Relaxed structures from a DFT study of interstitial H in amorphous In-Ga-Zn oxide (In:Ga:Zn = 1:1:4)

They can include metastable forms and reference structures, such as a clean host or a free molecule. Learned potentials proposed many of the starting structures, and made any amorphous part.

A periodic cell (Ga12HIn12O84Zn48, charge -1), relaxed in r2SCAN:
157
Lattice="12.5209 0 0 0 12.5209 0 0 0 12.5209" pbc="T T T"
O 5.968 4.603 0.16
Zn 11.946 8.097 0.181
Zn 7.71 10.594 0.184
Zn 11.173 2.185 0.309
Ga 7.402 7.622 0.259
O 8.67 8.958 0.342
O 3.05 3.628 0.414
O 4.991 0.896 0.636
In 9.895 5.292 0.571
O 5.787 8.409 0.642
Ga 3.429 1.825 0.688
O 8.445 3.841 0.939
In 2.111 9.48 1.007
O 0.358 2.746 1.156
O 0.821 5.496 1.289
O 8.19 6.486 1.531
In 0.8 0.428 1.602
In 9.254 0.025 1.915
O 7.441 11.333 1.945
O 11.015 11.357 1.945
Zn 6.225 0.411 1.99
O 12.46 8.618 1.955
O 10.428 1.763 2.09
In 6.673 4.85 2.088
O 1.824 11.186 2.105
O 2.642 1.318 2.293
Ga 12.441 4.228 2.251
O 2.932 8.069 2.28
Zn 1.341 6.962 2.425
O 10.727 4.893 2.509
In 4.955 8.382 2.605
Zn 8.902 2.933 2.659
Ga 11.398 9.829 2.844
O 7.791 1.277 2.877
Zn 8.66 7.718 2.895
O 5.446 6.352 3.137
O 5.074 3.585 3.183
Zn 3.291 11.724 3.233
O 6.897 8.568 3.506
O 9.728 9.228 3.509
Zn 7.875 10.222 3.459
O 4.95 0.278 3.577
O 0.327 0.677 3.672
O 8.025 4.404 3.695
Zn 1.812 2.128 3.81
Zn 11.337 1.844 3.906
O 0.356 3.413 3.875
Ga 4.928 2.041 4.116
O 4.376 10.052 4.143
Zn 4.37 5.127 4.192
Zn 9.781 5.291 4.197
O 0.65 6.571 4.161
O 12.306 10.132 4.435
Zn 6.687 7.066 4.74
Zn 8.156 0.942 4.798
O 9.745 2.174 4.827
O 8.825 6.945 4.847
Zn 5.603 11.399 4.893
O 7.528 11.405 4.895
Ga 0.515 11.763 4.866
Zn 0.336 8.286 4.971
O 2.354 11.703 5.098
O 3.294 2.116 5.197
O 6.337 2.189 5.322
Zn 7.042 3.996 5.321
In 0.475 4.893 5.367
O 2.826 4.97 5.367
Zn 9.932 8.668 5.415
O 5.752 5.488 5.686
Zn 3.126 9.892 5.713
O 10.911 4.878 5.81
O 1.858 8.522 6.159
O 12.183 0.054 6.272
O 11.451 7.887 6.287
Zn 3.209 0.376 6.377
Zn 9.902 3.262 6.403
Ga 2.836 3.44 6.443
Zn 2.521 6.717 6.416
O 5.099 12.503 6.596
Zn 8.345 6.29 6.692
O 8.055 0.587 6.767
O 1.002 3.191 6.789
O 8.235 4.36 6.792
Zn 8.046 11.061 6.754
O 6.863 7.64 6.922
O 9.715 9.998 6.871
Ga 6.367 1.277 6.966
O 0.919 5.898 7.279
Ga 5.561 6.364 7.316
Zn 0.474 1.404 7.443
Ga 11.139 11.399 7.444
In 11.237 6.218 7.524
O 3.96 7.108 7.569
O 3.442 10.447 7.662
Zn 0.611 8.535 7.843
O 2.287 0.757 8.028
O 0.092 10.428 7.972
Zn 9.536 0.558 8.08
O 6.69 10.6 8.072
O 9.777 2.503 8.184
O 3.353 3.66 8.168
O 6.262 2.465 8.294
O 9.288 6.726 8.293
Zn 10.019 8.7 8.405
Zn 1.794 11.306 8.411
Zn 4.973 11.467 8.372
Zn 7.966 3.313 8.479
Zn 3.67 8.729 8.637
Zn 6.888 8.712 8.584
In 1.227 4.444 8.823
O 6.156 5.576 8.886
Zn 5.169 3.914 8.964
O 11.595 4.796 9.031
O 11.658 7.789 9.068
H 11.432 0.747 9.168
O 12.181 1.362 9.254
O 1.916 8.468 9.389
O 8.422 0.087 9.568
Zn 8.189 5.955 9.691
O 8.601 9.174 9.66
In 3.189 1.841 9.765
O 5.285 8.605 9.793
Zn 7.672 10.906 9.794
O 4.438 0.062 9.92
In 10.54 3.33 10.009
O 8.483 4.112 10.231
O 1.447 2.961 10.29
O 1.427 11.401 10.326
Zn 11.788 6.333 10.438
Zn 5.511 6.762 10.479
Zn 0.625 9.598 10.477
O 4.623 3.132 10.63
O 1.099 5.665 10.621
Zn 0.681 0.696 10.812
Zn 2.314 7.171 10.845
O 7.335 6.851 11.14
Ga 8.738 0.765 11.199
O 10.231 1.753 11.237
O 3.892 6.086 11.179
Zn 9.673 8.685 11.216
O 6.458 11.037 11.334
Zn 3.136 11.686 11.27
Zn 5.739 0.448 11.377
O 11.387 9.663 11.462
Zn 5.208 9.507 11.583
O 2.504 0.97 11.802
O 7.238 1.58 11.762
Zn 7.371 3.482 11.834
O 11.314 4.164 11.91
Ga 4.326 4.452 11.913
O 10.594 6.926 11.893
O 1.254 8.342 12.028
In 1.085 4.128 12.116
O 3.628 10.238 12.332
O 12.22 0.311 12.425
Zn 11.088 11.266 12.404
O 9.22 11.943 12.399

A periodic cell (Ga12HIn12O84Zn48, charge -1), relaxed in HSE06:
157
Lattice="12.5209 0 0 0 12.5209 0 0 0 12.5209" pbc="T T T"
O 5.958 4.583 0.175
Ga 7.404 7.625 0.246
Zn 11.946 8.117 0.194
Zn 7.719 10.609 0.192
Zn 11.18 2.182 0.314
O 8.659 8.961 0.315
O 3.048 3.638 0.396
O 5.015 0.929 0.628
In 9.906 5.303 0.579
O 5.794 8.412 0.643
Ga 3.451 1.847 0.679
O 8.45 3.868 0.926
In 2.149 9.487 0.999
O 0.355 2.766 1.148
O 0.841 5.497 1.294
O 8.185 6.495 1.521
In 0.867 0.445 1.586
In 9.245 0.029 1.919
Zn 6.214 0.399 2.003
O 12.436 8.607 1.978
O 7.444 11.334 1.952
O 10.957 11.33 1.967
O 10.411 1.766 2.081
In 6.671 4.864 2.082
O 1.859 11.193 2.08
Ga 12.447 4.242 2.245
O 2.653 1.362 2.28
O 2.942 8.084 2.276
Zn 1.328 6.98 2.43
O 10.739 4.916 2.503
Zn 8.877 2.925 2.626
In 4.961 8.357 2.59
O 7.795 1.266 2.876
Zn 8.637 7.708 2.908
Ga 11.377 9.817 2.86
O 5.444 6.346 3.128
O 5.075 3.578 3.19
Zn 3.304 11.656 3.269
O 6.877 8.569 3.507
O 9.711 9.215 3.521
Zn 7.867 10.22 3.465
O 4.937 0.277 3.578
O 0.337 0.67 3.643
O 8.02 4.395 3.672
Zn 1.809 2.135 3.805
Zn 11.341 1.846 3.873
O 0.354 3.423 3.866
Ga 4.911 2.036 4.119
Zn 4.37 5.116 4.189
Zn 9.776 5.276 4.196
O 0.68 6.569 4.182
O 4.378 10.043 4.167
O 12.309 10.132 4.428
Zn 8.166 0.945 4.802
O 9.767 2.152 4.837
O 8.807 6.926 4.84
Zn 6.678 7.077 4.752
Ga 0.515 11.764 4.845
Zn 5.602 11.409 4.907
O 7.525 11.404 4.899
Zn 0.329 8.282 4.995
O 2.347 11.693 5.105
O 3.285 2.118 5.201
O 6.323 2.187 5.315
Zn 7.031 3.994 5.298
In 0.467 4.89 5.364
O 2.822 4.962 5.367
Zn 9.917 8.654 5.42
O 5.751 5.493 5.68
Zn 3.118 9.885 5.739
O 10.915 4.88 5.812
O 1.845 8.519 6.184
O 12.207 0.041 6.261
O 11.432 7.864 6.285
Zn 3.203 0.378 6.376
Zn 9.907 3.258 6.4
Ga 2.813 3.441 6.442
Zn 2.504 6.707 6.421
O 5.094 12.513 6.603
Zn 8.343 6.272 6.691
O 8.043 0.594 6.77
O 0.987 3.183 6.778
O 8.229 4.344 6.766
Zn 8.053 11.072 6.757
O 6.864 7.631 6.919
O 9.71 9.989 6.867
Ga 6.361 1.285 6.956
O 0.913 5.868 7.281
Ga 5.554 6.368 7.305
Zn 0.476 1.394 7.447
Ga 11.147 11.402 7.434
In 11.245 6.208 7.53
O 3.965 7.13 7.533
O 3.44 10.451 7.678
Zn 0.607 8.541 7.868
O 2.295 0.763 8.034
O 0.086 10.43 7.994
Zn 9.544 0.579 8.066
O 6.692 10.611 8.078
O 9.786 2.52 8.194
O 3.33 3.666 8.162
O 6.262 2.472 8.279
O 9.294 6.704 8.281
Zn 10.015 8.685 8.387
Zn 1.788 11.314 8.422
Zn 4.97 11.477 8.375
Zn 7.968 3.318 8.464
Zn 3.658 8.723 8.636
Zn 6.878 8.724 8.571
In 1.214 4.432 8.829
Zn 5.152 3.903 8.947
O 6.133 5.574 8.87
O 11.595 4.788 9.035
O 11.651 7.77 9.063
H 11.449 0.713 9.175
O 12.199 1.317 9.255
O 1.914 8.463 9.409
O 8.496 0.046 9.578
Zn 8.183 5.964 9.688
O 8.605 9.153 9.652
In 3.176 1.846 9.777
O 5.281 8.609 9.786
Zn 7.689 10.896 9.792
O 4.436 0.083 9.925
In 10.518 3.352 10.021
O 8.48 4.123 10.216
O 1.444 2.963 10.291
O 1.439 11.399 10.34
Zn 11.785 6.321 10.444
Zn 5.503 6.766 10.458
Zn 0.636 9.606 10.498
O 4.6 3.148 10.62
O 1.099 5.653 10.624
Zn 0.671 0.671 10.829
Zn 2.3 7.164 10.867
O 7.32 6.838 11.14
Ga 8.767 0.77 11.189
O 10.257 1.762 11.23
O 3.897 6.101 11.196
Zn 9.687 8.691 11.211
O 6.474 11.043 11.331
Zn 3.147 11.703 11.27
Zn 5.758 0.459 11.37
O 11.393 9.674 11.478
Zn 5.223 9.517 11.581
O 7.261 1.597 11.701
O 2.504 0.978 11.817
Zn 7.375 3.491 11.832
O 11.306 4.183 11.909
Ga 4.326 4.464 11.908
O 10.603 6.928 11.906
In 1.084 4.129 12.117
O 1.26 8.356 12.054
O 3.639 10.245 12.318
Zn 11.081 11.266 12.443
O 9.222 11.968 12.414
O 12.234 0.3 12.463
